Relaxed structures from a DFT study of W substituting for Ru at the Σ3 (112)[1-10] symmetric tilt grain boundary in CsCl-type RuAl

They can include metastable forms and reference structures, such as a clean host or a free molecule. Learned potentials proposed many of the starting structures, and made any amorphous part.

A slab (Al88Ru87W, net moment 3.5 μB), relaxed in r2SCAN with the first 24 atoms held:
176
Lattice="8.4373 5.1668 0 -8.4373 5.1668 0 0 0 38.54" pbc="T T F"
Al -1.054 2.571 17.3
Al 3.165 2.571 17.3
Al -1.054 7.738 17.3
Al 3.165 7.738 17.3
Ru -5.272 5.135 17.399
Ru -1.054 5.135 17.399
Ru 3.165 5.136 17.399
Ru 7.383 5.135 17.399
Al 1.055 0.956 18.665
Ru -3.163 3.521 18.657
Ru 1.055 3.522 18.657
Ru 5.274 3.521 18.657
Al -3.163 6.123 18.665
Al 1.055 6.123 18.665
Al 5.274 6.123 18.665
Ru 1.055 8.688 18.657
Ru -5.272 5.139 19.915
Ru -1.054 5.139 19.915
Ru 3.165 5.139 19.915
Ru 7.383 5.139 19.915
Al -1.054 2.576 20.02
Al 3.165 2.576 20.02
Al -1.054 7.743 20.02
Al 3.165 7.743 20.02
Al 1.009 2.394 6.475
Ru -3.162 5.278 6.452
Al 1.098 7.56 6.475
Al -3.164 2.797 6.585
Ru -7.403 5.02 6.578
Ru 1.081 5.019 6.577
Al -3.164 7.823 6.594
Ru -5.322 3.516 7.538
Ru -1.008 3.515 7.538
Ru 3.086 3.496 7.544
Ru -0.977 8.665 7.545
Al -1.078 0.933 7.663
Al -5.228 6.079 7.66
Al -1.095 6.079 7.66
Al 3.19 6.101 7.664
Al 5.274 4.336 8.793
Al -3.163 4.366 8.841
Ru 5.274 6.922 8.823
Ru 1.06 1.683 8.863
Ru 1.053 6.85 8.863
Ru -3.162 6.942 8.902
Al 1.042 4.271 8.954
Al 1.067 9.438 8.955
Al -1.041 2.605 10.024
Al 3.152 2.611 10.036
Ru 3.186 5.179 10.041
Ru 7.36 5.181 10.042
Al -1.039 7.778 10.036
Al 3.153 7.771 10.025
Ru -5.266 5.181 10.08
Ru -1.061 5.182 10.08
Al 1.042 0.842 11.295
Ru -3.164 3.447 11.269
Ru 1.052 3.421 11.307
Ru 5.274 3.453 11.259
Al -3.163 6.032 11.307
Al 1.069 6.008 11.295
Al 5.274 6.029 11.286
Ru 1.057 8.588 11.306
Ru -1.06 1.732 12.48
Al -5.269 4.312 12.502
Al -1.059 4.313 12.502
Al 3.17 4.319 12.483
Ru -5.279 6.897 12.482
Ru -1.048 6.897 12.483
Ru 3.17 6.899 12.481
Al -1.06 9.486 12.484
Al -3.164 2.575 13.727
Al 1.05 2.563 13.744
Ru -7.386 5.155 13.729
Ru -3.165 5.162 13.728
Ru 1.057 5.155 13.729
Ru 5.273 5.16 13.726
Al -3.163 7.739 13.719
Al 1.059 7.73 13.744
Al -1.057 0.874 14.909
Ru -5.273 3.449 14.926
Ru -1.054 3.449 14.927
Ru 3.166 3.449 14.917
Al -5.276 6.04 14.91
Al -1.055 6.04 14.909
Al 3.163 6.04 14.909
Ru -1.056 8.617 14.917
Al -3.165 4.267 16.14
Al 1.057 4.267 16.141
Al 5.273 4.265 16.14
Al 1.052 9.434 16.141
Ru 1.053 1.68 16.207
Ru -3.165 6.845 16.199
Ru 1.054 6.847 16.207
Ru 5.272 6.847 16.204
Ru 1.053 1.69 21.119
Ru -3.165 6.853 21.115
Ru 1.054 6.856 21.12
Ru 5.272 6.855 21.118
Al -3.164 4.274 21.177
Al 1.053 4.277 21.177
Al 5.272 4.276 21.178
Al 1.055 9.444 21.176
Al -1.057 0.878 22.403
Ru -5.274 3.457 22.396
Ru -1.055 3.457 22.396
Ru 3.16 3.458 22.394
Al -5.274 6.045 22.402
Al -1.058 6.045 22.402
Al 3.163 6.044 22.402
Ru -1.052 8.624 22.394
Al -3.163 2.582 23.593
Al 1.054 2.584 23.595
Ru -7.381 5.173 23.594
Ru -3.164 5.166 23.594
Ru 1.052 5.173 23.594
Ru 5.273 5.172 23.598
Al -3.164 7.743 23.57
Al 1.056 7.752 23.595
Ru -1.055 1.738 24.829
Al -5.273 4.32 24.828
Al -1.055 4.32 24.828
Al 3.156 4.322 24.82
Ru -5.272 6.904 24.826
Ru -1.055 6.904 24.825
Ru 3.166 6.905 24.828
Al -1.047 9.489 24.82
Al 1.062 0.865 26.032
Ru -3.163 3.442 26.049
Ru 5.274 3.432 26.004
Al -3.163 6.018 26.027
Al 1.05 6.032 26.032
Al 5.274 6.028 26.042
Ru 1.053 3.446 26.054
Ru 1.057 8.613 26.055
Ru 3.149 5.173 27.245
Ru 7.401 5.173 27.246
Al -1.059 2.591 27.267
Al 3.169 2.595 27.257
Ru -5.272 5.17 27.259
Ru -1.053 5.17 27.259
Al -1.058 7.761 27.258
Al 3.17 7.757 27.266
Al 5.275 4.295 28.37
Ru 1.061 1.752 28.469
Al -3.162 4.336 28.51
Al 1.06 4.344 28.53
Ru -3.163 6.891 28.454
Ru 1.051 6.919 28.469
Ru 5.274 6.894 28.505
Al 1.054 9.511 28.529
Al -1.02 0.878 29.634
Al 3.132 6.044 29.634
Ru -5.267 3.462 29.701
Ru -1.058 3.463 29.703
Ru 3.199 3.487 29.689
Al -5.281 6.048 29.653
Al -1.044 6.048 29.652
Ru -1.088 8.654 29.689
Al -3.162 2.733 30.87
Al 1.097 2.679 30.871
Ru 5.275 5.165 30.892
Al -3.162 7.785 30.881
Al 1.017 7.847 30.871
Ru -7.38 5.27 31.049
Ru -3.164 5.305 31.015
Ru 1.053 5.27 31.049
Ru -5.277 6.812 32.026
Ru -1.046 6.81 32.026
Ru -1.092 1.663 32.089
Al -5.258 4.226 32.064
Al -1.07 4.227 32.066
Al 3.136 4.213 32.105
Ru 3.205 6.828 32.088
Al -1.024 9.38 32.104
W 5.276 6.198 32.985

A slab (Al88Ru87W, net moment 4.9 μB), relaxed in r2SCAN with the first 24 atoms held:
176
Lattice="8.4373 5.1668 0 -8.4373 5.1668 0 0 0 38.54" pbc="T T F"
Al -1.054 2.571 17.3
Al 3.165 2.571 17.3
Al -1.054 7.738 17.3
Al 3.165 7.738 17.3
Ru -5.272 5.135 17.399
Ru -1.054 5.135 17.399
Ru 3.165 5.136 17.399
Ru 7.383 5.135 17.399
Al 1.055 0.956 18.665
Ru -3.163 3.521 18.657
Ru 1.055 3.522 18.657
Ru 5.274 3.521 18.657
Al -3.163 6.123 18.665
Al 1.055 6.123 18.665
Al 5.274 6.123 18.665
Ru 1.055 8.688 18.657
Ru -5.272 5.139 19.915
Ru -1.054 5.139 19.915
Ru 3.165 5.139 19.915
Ru 7.383 5.139 19.915
Al -1.054 2.576 20.02
Al 3.165 2.576 20.02
Al -1.054 7.743 20.02
Al 3.165 7.743 20.02
Al -3.169 8.005 6.077
Ru -7.555 5.109 6.434
Ru 1.232 5.109 6.434
Al 1.05 2.556 6.526
Ru 5.276 5.255 6.458
Al 1.059 7.721 6.525
Al -3.166 2.661 6.556
Ru -3.163 5.49 6.683
Al -5.529 5.944 7.526
Al -0.795 5.941 7.524
Ru 3.31 3.338 7.63
Ru -5.27 3.469 7.569
Ru -1.059 3.467 7.567
Ru -1.203 8.502 7.627
Al -1.084 0.859 7.672
Al 3.198 6.028 7.671
W -3.16 6.91 8.554
Al 1.086 4.295 8.835
Al 1.024 9.463 8.834
Ru 1.029 1.723 8.873
Al -3.163 4.193 8.917
Al 5.273 4.447 8.863
Ru 1.081 6.89 8.873
Ru 5.274 6.907 8.903
Al -1.052 2.61 10.039
Ru -5.23 5.211 10.004
Ru -1.099 5.215 10.005
Al 3.164 7.776 10.04
Al 3.1 2.602 10.096
Ru 3.161 5.167 10.08
Ru 7.386 5.167 10.081
Al -0.986 7.771 10.097
Ru 5.275 3.402 11.219
Al 1.071 0.864 11.291
Ru -3.163 3.434 11.312
Ru 1.036 3.457 11.284
Al -3.164 6.01 11.303
Al 1.042 6.03 11.292
Al 5.274 6.009 11.31
Ru 1.074 8.625 11.284
Ru -1.05 1.727 12.482
Al -5.267 4.325 12.479
Al -1.06 4.325 12.479
Al 3.17 4.306 12.497
Ru -5.266 6.893 12.49
Ru -1.06 6.892 12.489
Ru 3.161 6.894 12.483
Al -1.06 9.472 12.498
Al -3.163 2.562 13.741
Al 1.058 2.566 13.727
Ru -7.381 5.153 13.726
Ru -3.164 5.157 13.733
Ru 1.053 5.153 13.726
Ru 5.273 5.156 13.732
Al -3.163 7.738 13.72
Al 1.052 7.733 13.727
Al -1.054 0.872 14.908
Ru -5.275 3.449 14.918
Ru -1.051 3.45 14.918
Ru 3.165 3.449 14.925
Al -5.276 6.04 14.912
Al -1.054 6.041 14.913
Al 3.161 6.039 14.909
Ru -1.055 8.617 14.925
Al -3.164 4.264 16.143
Al 1.055 4.267 16.141
Al 5.273 4.265 16.142
Al 1.055 9.434 16.14
Ru 1.053 1.68 16.205
Ru -3.165 6.846 16.205
Ru 1.054 6.847 16.205
Ru 5.273 6.845 16.204
Ru 1.054 1.69 21.119
Ru -3.165 6.856 21.119
Ru 1.054 6.857 21.119
Ru 5.273 6.856 21.119
Al -3.164 4.277 21.177
Al 1.054 4.277 21.177
Al 5.273 4.277 21.177
Al 1.054 9.444 21.177
Al -1.056 0.877 22.4
Ru -5.273 3.458 22.395
Ru -1.055 3.458 22.395
Ru 3.164 3.458 22.396
Al -5.275 6.044 22.4
Al -1.056 6.044 22.4
Al 3.162 6.044 22.4
Ru -1.055 8.624 22.395
Al -3.164 2.584 23.592
Al 1.055 2.584 23.592
Ru -7.383 5.172 23.595
Ru -3.164 5.172 23.595
Ru 1.055 5.172 23.595
Ru 5.273 5.172 23.595
Al -3.164 7.751 23.592
Al 1.055 7.751 23.592
Ru -1.054 1.735 24.824
Al -5.273 4.318 24.824
Al -1.054 4.318 24.823
Al 3.164 4.319 24.824
Ru -5.272 6.902 24.823
Ru -1.054 6.902 24.823
Ru 3.165 6.902 24.824
Al -1.054 9.485 24.824
Al 1.056 0.861 26.032
Ru -3.163 3.444 26.049
Ru 1.056 3.444 26.049
Ru 5.274 3.444 26.049
Al -3.163 6.028 26.032
Al 1.056 6.028 26.032
Al 5.275 6.028 26.032
Ru 1.056 8.611 26.049
Al -1.053 2.589 27.251
Al 3.165 2.589 27.25
Ru -5.272 5.167 27.255
Ru -1.053 5.167 27.254
Ru 3.165 5.167 27.255
Ru 7.384 5.167 27.255
Al -1.053 7.756 27.25
Al 3.165 7.756 27.25
Ru 1.056 1.743 28.466
Al -3.162 4.339 28.51
Al 1.056 4.338 28.51
Al 5.275 4.339 28.51
Ru -3.163 6.91 28.466
Ru 1.056 6.909 28.466
Ru 5.274 6.909 28.466
Al 1.056 9.505 28.51
Al -1.054 0.859 29.638
Al -5.272 6.027 29.638
Al -1.054 6.026 29.637
Al 3.165 6.027 29.639
Ru -5.272 3.455 29.677
Ru -1.053 3.453 29.677
Ru 3.165 3.454 29.677
Ru -1.053 8.62 29.677
Al -3.163 2.675 30.885
Al 1.057 2.675 30.885
Al -3.163 7.842 30.885
Al 1.057 7.842 30.885
Ru -7.383 5.277 31.016
Ru -3.164 5.277 31.017
Ru 1.054 5.277 31.016
Ru 5.273 5.277 31.016
Ru -1.053 1.644 32.009
Al -5.274 4.206 32.041
Al -1.056 4.205 32.042
Al 3.163 4.206 32.041
Ru -5.272 6.811 32.01
Ru -1.053 6.81 32.008
Ru 3.166 6.811 32.01
Al -1.056 9.372 32.042
